Relaxed structures from a DFT study of As substituting for Si at the (111) twin boundary in MnP-type NiSi

They can include metastable forms and reference structures, such as a clean host or a free molecule. Learned potentials proposed many of the starting structures, and made any amorphous part.

A periodic cell (AsNi120Si119), relaxed in r2SCAN with the first 42 atoms held:
240
Lattice="10.3848 6.2326 0 -7.9396 6.2326 0 0 0 25.4229" pbc="T T T"
Ni 0.103 1.314 0
Ni -0.793 5.013 0
Ni 5.316 5.013 0
Ni -1.729 7.547 0
Ni 4.38 7.547 0
Ni 3.484 11.246 0
Si -4.029 7.242 1.133
Si 2.079 7.241 1.133
Si 8.188 7.241 1.133
Ni 2.18 2.553 1.3
Si -0.035 3.245 1.3
Si -2.482 4.264 1.333
Si 3.626 4.264 1.333
Ni 0.349 8.785 1.3
Ni 6.457 8.785 1.3
Si -1.867 9.478 1.3
Si 4.241 9.478 1.3
Si 1.794 10.497 1.333
Ni -4.705 5.041 1.553
Ni 1.403 5.041 1.553
Ni 7.512 5.041 1.553
Si -6.441 6.582 1.653
Si -0.333 6.581 1.653
Si 5.776 6.581 1.653
Si -6.441 6.582 23.769
Si -0.333 6.581 23.769
Si 5.776 6.581 23.769
Ni -4.705 5.041 23.87
Ni 1.403 5.041 23.87
Ni 7.512 5.041 23.87
Ni 2.18 2.553 24.123
Si -0.035 3.245 24.123
Si -2.482 4.264 24.09
Si 3.626 4.264 24.09
Ni 0.349 8.785 24.123
Ni 6.457 8.785 24.123
Si -1.867 9.478 24.123
Si 4.241 9.478 24.123
Si 1.794 10.497 24.09
Si -4.029 7.242 24.29
Si 2.079 7.241 24.29
Si 8.188 7.241 24.29
Ni -2.554 6.248 2.485
Ni 3.554 6.248 2.485
Ni 9.663 6.248 2.484
Ni -1.695 2.527 2.756
Ni -3.528 8.76 2.755
Ni 2.581 8.759 2.756
Si 2.137 2.176 3.501
Si 0.309 8.408 3.502
Si 6.416 8.409 3.502
Ni 0.426 3.696 3.673
Ni -1.402 9.929 3.664
Ni 4.703 9.928 3.67
Si -4.288 5.48 3.808
Si 1.82 5.48 3.808
Si 7.929 5.482 3.808
Si -1.824 4.498 3.885
Si 4.285 4.499 3.884
Si 2.453 10.732 3.884
Ni -6.519 6.243 4
Ni -0.412 6.242 3.999
Ni 5.697 6.243 3.999
Si -0.302 1.536 4.248
Si -2.133 7.77 4.243
Si 3.976 7.769 4.247
Ni -4.388 7.479 4.986
Ni 1.722 7.478 4.986
Ni 7.828 7.481 4.989
Ni -3.539 3.74 5.239
Ni 2.568 3.741 5.237
Ni 0.738 9.975 5.237
Si -1.524 9.674 5.948
Si 0.312 3.437 5.96
Si 4.587 9.67 5.955
Ni -1.396 4.965 6.169
Ni 4.708 4.968 6.169
Ni 2.879 11.199 6.169
Si -6.11 6.73 6.312
Si -0.003 6.731 6.308
Si 6.103 6.734 6.312
Si -3.652 5.73 6.391
Si 2.455 5.729 6.4
Si 8.563 5.732 6.392
Ni -0.428 1.267 6.537
Ni -2.26 7.5 6.529
Ni 3.847 7.498 6.535
Si 3.976 2.798 6.741
Si 2.144 9.03 6.744
Si -2.135 2.797 6.75
Ni -0.115 8.733 7.45
Ni 1.719 2.488 7.461
Ni 5.991 8.726 7.464
Ni -5.376 4.982 7.716
Ni 0.732 4.982 7.728
Ni 6.838 4.985 7.717
Si -1.52 4.691 8.455
Si 4.577 4.694 8.454
Si 2.755 10.923 8.455
Ni -3.243 6.219 8.704
Ni 2.853 6.221 8.725
Ni 8.976 6.221 8.706
Si 0.004 1.734 8.821
Si -1.833 7.978 8.807
Si 4.278 7.963 8.819
Si -5.472 6.981 8.893
Si 0.625 7.004 8.857
Si 6.749 6.987 8.886
Ni -2.25 2.537 9.041
Ni 3.866 2.527 9.022
Ni 2.029 8.77 9.031
Si 2.151 4.039 9.209
Si -3.96 4.058 9.205
Si 0.312 10.287 9.203
Ni -0.129 3.684 9.964
Ni 5.972 3.709 9.951
Ni 4.15 9.934 9.95
Ni -7.205 6.207 10.211
Ni 5.026 6.211 10.202
Ni -1.107 6.253 10.185
Si 2.833 5.881 11.049
Si -3.329 5.878 11.053
Si 8.895 5.878 11.052
Ni 1.072 7.43 11.122
Ni 7.149 7.409 11.15
Ni -5.063 7.418 11.153
Si 0.657 1.936 11.381
Si -1.812 2.952 11.419
Si 4.31 2.98 11.406
Ni -4.014 3.675 11.409
Ni 2.104 3.668 11.43
Si -1.181 8.219 11.371
Si 4.931 8.189 11.373
Si 2.49 9.22 11.407
Ni 0.273 9.912 11.409
Si -5.743 5.218 11.579
As 0.321 5.238 11.65
Si 6.479 5.218 11.579
Ni -1.037 1.2 12.718
Ni -2 4.88 12.747
Ni 4.177 4.907 12.716
Ni -2.865 7.441 12.707
Ni 3.239 7.448 12.71
Ni 2.341 11.142 12.714
Si -5.747 5.215 13.844
Si 6.473 5.208 13.845
Si 0.423 5.239 13.93
Si 0.652 1.956 14.046
Si -1.806 2.957 14.026
Si 4.321 2.972 14.012
Ni -4.02 3.67 14.018
Ni 2.11 3.662 14.037
Si -1.175 8.187 14.043
Si 4.928 8.189 14.046
Si 2.485 9.215 14.016
Ni 0.266 9.898 14.015
Ni -5.069 7.416 14.264
Ni 1.057 7.422 14.302
Ni 7.146 7.405 14.274
Si -3.34 5.881 14.377
Si 2.804 5.879 14.368
Si 8.885 5.868 14.371
Ni -7.217 6.207 15.203
Ni -1.113 6.209 15.21
Ni 5.006 6.207 15.207
Ni -0.141 3.691 15.469
Ni 5.977 3.693 15.472
Ni 4.145 9.93 15.473
Si -3.969 4.046 16.222
Si 2.143 4.046 16.235
Si 0.31 10.279 16.218
Ni -2.256 2.525 16.391
Ni 3.85 2.528 16.384
Ni 2.025 8.762 16.393
Si -5.482 6.976 16.523
Si 0.622 6.985 16.546
Si 6.736 6.975 16.53
Si -0.005 1.722 16.604
Si -1.841 7.959 16.606
Si 4.274 7.958 16.604
Ni -3.252 6.214 16.72
Ni 2.857 6.217 16.715
Ni 8.966 6.212 16.718
Si -1.532 4.685 16.967
Si 4.583 4.688 16.964
Si 2.751 10.92 16.965
Ni -5.38 4.979 17.708
Ni 0.725 4.979 17.708
Ni 6.839 4.977 17.708
Ni 1.709 2.482 17.962
Ni -0.123 8.721 17.961
Ni 5.987 8.717 17.962
Si -2.139 2.792 18.677
Si 3.969 2.792 18.672
Si 2.138 9.025 18.677
Ni -0.432 1.262 18.889
Ni -2.265 7.494 18.891
Ni 3.844 7.495 18.889
Si -3.657 5.727 19.032
Si 2.452 5.729 19.029
Si 8.56 5.728 19.032
Si -6.116 6.726 19.111
Si -0.01 6.73 19.114
Si 6.1 6.726 19.111
Ni -1.401 4.962 19.253
Ni 4.706 4.961 19.252
Ni 2.875 11.195 19.252
Si 0.305 3.431 19.469
Si -1.528 9.664 19.471
Si 4.583 9.665 19.469
Ni -3.543 3.738 20.185
Ni 2.564 3.738 20.183
Ni 0.733 9.971 20.184
Ni -4.393 7.477 20.434
Ni 1.716 7.476 20.435
Ni 7.823 7.476 20.435
Si -0.305 1.534 21.177
Si -2.137 7.767 21.178
Si 3.972 7.768 21.177
Ni -6.522 6.241 21.423
Ni -0.414 6.241 21.424
Ni 5.694 6.241 21.423
Si -1.826 4.497 21.537
Si 4.282 4.497 21.536
Si 2.451 10.73 21.536
Si -4.291 5.479 21.616
Si 1.818 5.478 21.616
Si 7.925 5.479 21.616
Ni 0.425 3.693 21.755
Ni -1.407 9.926 21.755
Ni 4.701 9.927 21.755
Si 2.136 2.175 21.921
Si 0.305 8.407 21.922
Si 6.413 8.407 21.922
Ni -1.698 2.526 22.667
Ni -3.529 8.759 22.667
Ni 2.579 8.759 22.667
Ni -2.555 6.246 22.937
Ni 3.553 6.246 22.937
Ni 9.662 6.246 22.937

A periodic cell (AsNi120Si119), relaxed in r2SCAN with the first 42 atoms held:
240
Lattice="10.3848 6.2326 0 -7.9396 6.2326 0 0 0 25.4229" pbc="T T T"
Ni 0.103 1.314 0
Ni -0.793 5.013 0
Ni 5.316 5.013 0
Ni -1.729 7.547 0
Ni 4.38 7.547 0
Ni 3.484 11.246 0
Si -4.029 7.242 1.133
Si 2.079 7.241 1.133
Si 8.188 7.241 1.133
Ni 2.18 2.553 1.3
Si -0.035 3.245 1.3
Si -2.482 4.264 1.333
Si 3.626 4.264 1.333
Ni 0.349 8.785 1.3
Ni 6.457 8.785 1.3
Si -1.867 9.478 1.3
Si 4.241 9.478 1.3
Si 1.794 10.497 1.333
Ni -4.705 5.041 1.553
Ni 1.403 5.041 1.553
Ni 7.512 5.041 1.553
Si -6.441 6.582 1.653
Si -0.333 6.581 1.653
Si 5.776 6.581 1.653
Si -6.441 6.582 23.769
Si -0.333 6.581 23.769
Si 5.776 6.581 23.769
Ni -4.705 5.041 23.87
Ni 1.403 5.041 23.87
Ni 7.512 5.041 23.87
Ni 2.18 2.553 24.123
Si -0.035 3.245 24.123
Si -2.482 4.264 24.09
Si 3.626 4.264 24.09
Ni 0.349 8.785 24.123
Ni 6.457 8.785 24.123
Si -1.867 9.478 24.123
Si 4.241 9.478 24.123
Si 1.794 10.497 24.09
Si -4.029 7.242 24.29
Si 2.079 7.241 24.29
Si 8.188 7.241 24.29
Ni -2.554 6.247 2.484
Ni 3.554 6.247 2.486
Ni 9.662 6.247 2.485
Ni -1.696 2.526 2.756
Ni -3.528 8.759 2.756
Ni 2.581 8.759 2.756
Si 2.139 2.175 3.502
Si 0.308 8.409 3.502
Si 6.416 8.408 3.502
Ni 0.428 3.695 3.668
Ni -1.405 9.928 3.669
Ni 4.704 9.927 3.668
Si -4.288 5.48 3.809
Si 1.82 5.48 3.807
Si 7.928 5.479 3.808
Si -1.824 4.499 3.884
Si 4.284 4.498 3.884
Si 2.452 10.73 3.885
Ni -6.521 6.24 3.998
Ni -0.412 6.242 3.997
Ni 5.697 6.242 3.998
Si -0.302 1.534 4.244
Si -2.135 7.767 4.245
Si 3.975 7.768 4.245
Ni -4.391 7.479 4.991
Ni 1.722 7.478 4.987
Ni 7.828 7.478 4.987
Ni -3.539 3.74 5.237
Ni 2.568 3.74 5.24
Ni 0.736 9.973 5.239
Si 0.307 3.433 5.95
Si -1.523 9.668 5.953
Si 4.586 9.671 5.953
Ni -1.397 4.965 6.168
Ni 4.711 4.962 6.164
Ni 2.875 11.195 6.171
Si -6.112 6.719 6.309
Si -0.006 6.736 6.306
Si 6.102 6.732 6.31
Si -3.652 5.729 6.395
Si 2.457 5.731 6.397
Si 8.561 5.73 6.393
Ni -0.429 1.262 6.531
Ni -2.26 7.498 6.532
Ni 3.847 7.499 6.533
Si -2.133 2.795 6.746
Si 2.14 9.029 6.749
Si 3.974 2.794 6.752
Ni 1.714 2.475 7.446
Ni -0.12 8.729 7.461
Ni 5.994 8.729 7.457
Ni -5.377 4.98 7.72
Ni 0.724 4.988 7.714
Ni 6.839 4.983 7.719
Si 4.579 4.688 8.447
Si -1.532 4.693 8.451
Si 2.752 10.925 8.461
Ni -3.247 6.221 8.711
Ni 2.852 6.222 8.697
Ni 8.97 6.217 8.71
Si 0.001 1.725 8.814
Si -1.843 7.976 8.815
Si 4.277 7.977 8.809
Si -5.478 6.977 8.901
Si 0.616 6.997 8.879
Si 6.75 6.992 8.881
Ni -2.248 2.537 9.036
Ni 3.848 2.537 9.047
Ni 2.022 8.767 9.035
Si 2.12 4.013 9.171
Si -3.967 4.052 9.209
Si 0.306 10.284 9.21
Ni -0.131 3.699 9.939
Ni 5.966 3.705 9.962
Ni 4.142 9.937 9.958
Ni -7.214 6.213 10.222
Ni -1.105 6.221 10.2
Ni 5.041 6.228 10.172
Si -3.327 5.883 11.058
As 2.804 5.88 11.083
Si 8.887 5.877 11.058
Ni -5.066 7.42 11.16
Ni 1.021 7.422 11.158
Ni 7.155 7.422 11.159
Si 0.647 1.958 11.373
Si -1.793 2.987 11.411
Si 4.316 2.97 11.436
Ni -4.006 3.684 11.414
Ni 2.08 3.662 11.399
Si -1.185 8.193 11.374
Si 4.942 8.204 11.381
Si 2.478 9.227 11.415
Ni 0.262 9.906 11.415
Si -5.741 5.222 11.583
Si 0.279 5.182 11.595
Si 6.472 5.222 11.58
Ni -1.036 1.217 12.712
Ni -1.948 4.906 12.727
Ni -2.863 7.438 12.721
Ni 2.341 11.151 12.715
Ni 4.192 4.886 12.798
Ni 3.248 7.468 12.75
Si -5.744 5.219 13.848
Si 0.38 5.231 13.85
Si 6.473 5.22 13.848
Si 0.653 1.964 14.047
Si -1.795 2.978 14.02
Si 4.317 2.959 14.04
Ni -4.011 3.677 14.016
Ni 2.098 3.677 14.017
Si 2.478 9.231 14.028
Ni 0.264 9.912 14.015
Si -1.176 8.196 14.051
Si 4.937 8.199 14.061
Ni -5.069 7.415 14.273
Ni 1.045 7.426 14.274
Ni 7.154 7.419 14.27
Si -3.333 5.878 14.379
Si 2.777 5.884 14.408
Si 8.888 5.881 14.369
Ni -7.215 6.214 15.204
Ni -1.104 6.213 15.205
Ni 5.003 6.214 15.207
Ni -0.131 3.703 15.469
Ni 5.981 3.7 15.48
Ni 4.147 9.934 15.478
Si -3.964 4.05 16.222
Si 2.142 4.047 16.225
Si 0.314 10.285 16.219
Ni -2.251 2.532 16.389
Ni 3.855 2.528 16.395
Ni 2.025 8.766 16.393
Si -5.479 6.977 16.529
Si 0.631 6.981 16.53
Si 6.739 6.98 16.527
Si -0.003 1.732 16.603
Si -1.834 7.96 16.606
Si 4.274 7.962 16.61
Ni -3.246 6.216 16.722
Ni 2.863 6.216 16.733
Ni 8.969 6.219 16.716
Si -1.523 4.69 16.965
Si 4.586 4.689 16.969
Si 2.752 10.926 16.967
Ni -5.377 4.98 17.709
Ni 0.731 4.981 17.709
Ni 6.842 4.981 17.708
Ni 1.713 2.486 17.961
Ni -0.118 8.722 17.959
Ni 5.991 8.72 17.963
Si -2.135 2.795 18.675
Si 3.972 2.794 18.679
Si 2.142 9.027 18.677
Ni -0.429 1.264 18.889
Ni -2.261 7.496 18.89
Ni 3.848 7.495 18.893
Si -3.654 5.729 19.033
Si 2.453 5.729 19.038
Si 8.564 5.731 19.031
Si -6.113 6.729 19.112
Si -0.006 6.731 19.111
Si 6.104 6.728 19.11
Ni -1.399 4.965 19.252
Ni 4.71 4.964 19.254
Ni 2.878 11.197 19.254
Si 0.308 3.434 19.469
Si -1.524 9.666 19.469
Si 4.585 9.666 19.47
Ni -3.54 3.739 20.185
Ni 2.567 3.739 20.187
Ni 0.735 9.973 20.183
Ni -4.391 7.477 20.437
Ni 1.717 7.479 20.436
Ni 7.825 7.479 20.434
Si -0.304 1.535 21.176
Si -2.135 7.769 21.177
Si 3.973 7.769 21.178
Ni -6.52 6.242 21.424
Ni -0.413 6.242 21.423
Ni 5.696 6.242 21.423
Si -1.824 4.498 21.537
Si 4.284 4.499 21.538
Si 2.452 10.731 21.537
Si -4.289 5.479 21.616
Si 1.818 5.48 21.617
Si 7.927 5.48 21.615
Ni 0.426 3.694 21.755
Ni -1.406 9.928 21.754
Ni 4.703 9.927 21.756
Si 2.137 2.174 21.922
Si 0.306 8.409 21.922
Si 6.414 8.408 21.922
Ni -1.697 2.527 22.667
Ni -3.529 8.76 22.667
Ni 2.579 8.759 22.668
Ni -2.554 6.247 22.937
Ni 3.555 6.247 22.939
Ni 9.662 6.247 22.937

A periodic cell (AsNi120Si119), relaxed in r2SCAN with the first 42 atoms held:
240
Lattice="10.3848 6.2326 0 -7.9396 6.2326 0 0 0 25.4229" pbc="T T T"
Ni 0.103 1.314 0
Ni -0.793 5.013 0
Ni 5.316 5.013 0
Ni -1.729 7.547 0
Ni 4.38 7.547 0
Ni 3.484 11.246 0
Si -4.029 7.242 1.133
Si 2.079 7.241 1.133
Si 8.188 7.241 1.133
Ni 2.18 2.553 1.3
Si -0.035 3.245 1.3
Si -2.482 4.264 1.333
Si 3.626 4.264 1.333
Ni 0.349 8.785 1.3
Ni 6.457 8.785 1.3
Si -1.867 9.478 1.3
Si 4.241 9.478 1.3
Si 1.794 10.497 1.333
Ni -4.705 5.041 1.553
Ni 1.403 5.041 1.553
Ni 7.512 5.041 1.553
Si -6.441 6.582 1.653
Si -0.333 6.581 1.653
Si 5.776 6.581 1.653
Si -6.441 6.582 23.769
Si -0.333 6.581 23.769
Si 5.776 6.581 23.769
Ni -4.705 5.041 23.87
Ni 1.403 5.041 23.87
Ni 7.512 5.041 23.87
Ni 2.18 2.553 24.123
Si -0.035 3.245 24.123
Si -2.482 4.264 24.09
Si 3.626 4.264 24.09
Ni 0.349 8.785 24.123
Ni 6.457 8.785 24.123
Si -1.867 9.478 24.123
Si 4.241 9.478 24.123
Si 1.794 10.497 24.09
Si -4.029 7.242 24.29
Si 2.079 7.241 24.29
Si 8.188 7.241 24.29
Ni -2.553 6.247 2.485
Ni 3.554 6.247 2.484
Ni 9.663 6.247 2.484
Ni -1.696 2.527 2.755
Ni -3.527 8.759 2.756
Ni 2.581 8.759 2.756
Si 2.141 2.176 3.502
Si 0.307 8.408 3.501
Si 6.416 8.408 3.502
Ni 0.428 3.696 3.67
Ni -1.405 9.928 3.671
Ni 4.704 9.927 3.669
Si -4.288 5.479 3.807
Si 1.82 5.48 3.808
Si 7.929 5.479 3.808
Si -1.823 4.498 3.886
Si 4.284 4.498 3.885
Si 2.454 10.731 3.884
Ni -6.52 6.243 4
Ni -0.412 6.242 4
Ni 5.696 6.242 3.999
Si -0.301 1.537 4.241
Si -2.132 7.768 4.246
Si 3.974 7.767 4.246
Ni -4.385 7.478 4.985
Ni 1.719 7.478 4.988
Ni 7.829 7.478 4.986
Ni -3.539 3.739 5.24
Ni 2.569 3.739 5.24
Ni 0.738 9.97 5.238
Si 0.311 3.434 5.955
Si -1.52 9.666 5.956
Si 4.587 9.664 5.953
Ni -1.396 4.963 6.173
Ni 4.713 4.964 6.168
Ni 2.881 11.196 6.168
Si -6.109 6.733 6.312
Si -0.003 6.73 6.313
Si 6.107 6.729 6.31
Si -3.65 5.731 6.389
Si 2.458 5.73 6.39
Si 8.565 5.727 6.391
Ni -0.426 1.26 6.524
Ni -2.258 7.497 6.535
Ni 3.852 7.496 6.534
Si -2.133 2.792 6.747
Si 3.972 2.793 6.748
Si 2.144 9.026 6.746
Ni 1.71 2.493 7.474
Ni -0.114 8.72 7.464
Ni 5.996 8.719 7.463
Ni -5.37 4.975 7.709
Ni 0.734 4.982 7.717
Ni 6.845 4.981 7.717
Si -1.523 4.69 8.459
Si 4.59 4.691 8.455
Si 2.753 10.922 8.453
Ni -3.241 6.214 8.707
Ni 2.868 6.222 8.701
Ni 8.965 6.216 8.712
Si -0.016 1.732 8.798
Si -1.83 7.962 8.819
Si 4.279 7.965 8.819
Si -5.471 6.975 8.872
Si 0.635 6.981 8.895
Si 6.737 6.979 8.893
Ni -2.252 2.527 9.034
Ni 3.86 2.532 9.032
Ni 2.029 8.764 9.032
Si -3.967 4.048 9.206
Si 2.156 4.066 9.2
Si 0.314 10.28 9.207
Ni 5.983 3.701 9.947
Ni -0.145 3.708 9.957
Ni 4.142 9.932 9.951
Ni -7.209 6.19 10.193
Ni -1.101 6.214 10.218
Ni 5.009 6.215 10.216
Si -3.316 5.866 11.056
Si 2.794 5.895 11.051
Si 8.878 5.864 11.062
Ni -5.014 7.402 11.126
Ni 1.047 7.426 11.152
Ni 7.155 7.415 11.154
As 0.693 1.958 11.411
Si -1.844 3.001 11.407
Si 4.338 2.986 11.406
Ni -4.034 3.675 11.411
Ni 2.126 3.717 11.415
Si -1.176 8.193 11.377
Si 4.923 8.189 11.379
Si 2.483 9.217 11.411
Ni 0.264 9.903 11.414
Si -5.747 5.213 11.581
Si 0.375 5.246 11.58
Si 6.466 5.213 11.582
Ni -1.048 1.214 12.738
Ni -1.93 4.916 12.717
Ni 4.178 4.913 12.722
Ni -2.864 7.444 12.714
Ni 3.237 7.448 12.718
Ni 2.33 11.142 12.713
Si -5.751 5.221 13.846
Si 0.365 5.222 13.847
Si 6.473 5.223 13.847
Si -1.8 2.99 14.022
Si 4.305 2.977 14.011
Ni -4.016 3.678 14.012
Ni 2.092 3.675 14.028
Si -1.182 8.2 14.048
Si 4.927 8.198 14.048
Si 2.479 9.215 14.016
Ni 0.263 9.91 14.012
Si 0.64 1.96 14.123
Ni -5.071 7.418 14.28
Ni 1.041 7.42 14.267
Ni 7.149 7.423 14.27
Si -3.335 5.88 14.368
Si 2.776 5.877 14.372
Si 8.886 5.879 14.374
Ni -7.214 6.204 15.225
Ni -1.111 6.215 15.2
Ni 4.997 6.214 15.201
Ni -0.137 3.71 15.482
Ni 5.97 3.703 15.468
Ni 4.14 9.934 15.472
Si -3.972 4.054 16.216
Si 2.141 4.056 16.228
Si 0.305 10.28 16.218
Ni -2.26 2.536 16.389
Ni 3.851 2.536 16.39
Ni 2.019 8.764 16.388
Si -5.48 6.985 16.535
Si 0.625 6.979 16.524
Si 6.733 6.982 16.524
Si -0.015 1.733 16.625
Si -1.839 7.965 16.602
Si 4.27 7.963 16.602
Ni -3.252 6.221 16.715
Ni 2.857 6.221 16.719
Ni 8.962 6.216 16.719
Si -1.532 4.698 16.968
Si 4.582 4.695 16.964
Si 2.744 10.918 16.97
Ni -5.381 4.983 17.706
Ni 0.727 4.984 17.71
Ni 6.836 4.983 17.706
Ni 1.711 2.49 17.966
Ni -0.122 8.72 17.958
Ni 5.987 8.722 17.956
Si -2.139 2.795 18.675
Si 3.971 2.797 18.675
Si 2.137 9.025 18.674
Ni -0.433 1.263 18.896
Ni -2.264 7.498 18.887
Ni 3.846 7.497 18.889
Si -3.657 5.731 19.029
Si 2.452 5.731 19.032
Si 8.559 5.729 19.033
Si -6.117 6.729 19.113
Si -0.008 6.731 19.111
Si 6.101 6.732 19.109
Ni -1.402 4.965 19.254
Ni 4.708 4.966 19.252
Ni 2.875 11.195 19.255
Si 0.305 3.436 19.472
Si -1.525 9.668 19.467
Si 4.583 9.666 19.467
Ni -3.544 3.741 20.183
Ni 2.566 3.741 20.185
Ni 0.733 9.972 20.184
Ni -4.392 7.479 20.434
Ni 1.715 7.479 20.435
Ni 7.824 7.479 20.434
Si -0.305 1.537 21.18
Si -2.136 7.769 21.175
Si 3.972 7.769 21.176
Ni -6.522 6.242 21.424
Ni -0.414 6.242 21.423
Ni 5.695 6.243 21.422
Si -1.826 4.498 21.537
Si 4.283 4.499 21.537
Si 2.451 10.73 21.537
Si -4.291 5.48 21.615
Si 1.818 5.481 21.616
Si 7.926 5.48 21.616
Ni 0.425 3.696 21.757
Ni -1.407 9.928 21.753
Ni 4.701 9.928 21.754
Si 2.137 2.176 21.922
Si 0.304 8.408 21.922
Si 6.413 8.409 21.921
Ni -1.698 2.527 22.668
Ni -3.529 8.76 22.667
Ni 2.579 8.759 22.667
Ni -2.555 6.247 22.936
Ni 3.554 6.247 22.938
Ni 9.662 6.247 22.938
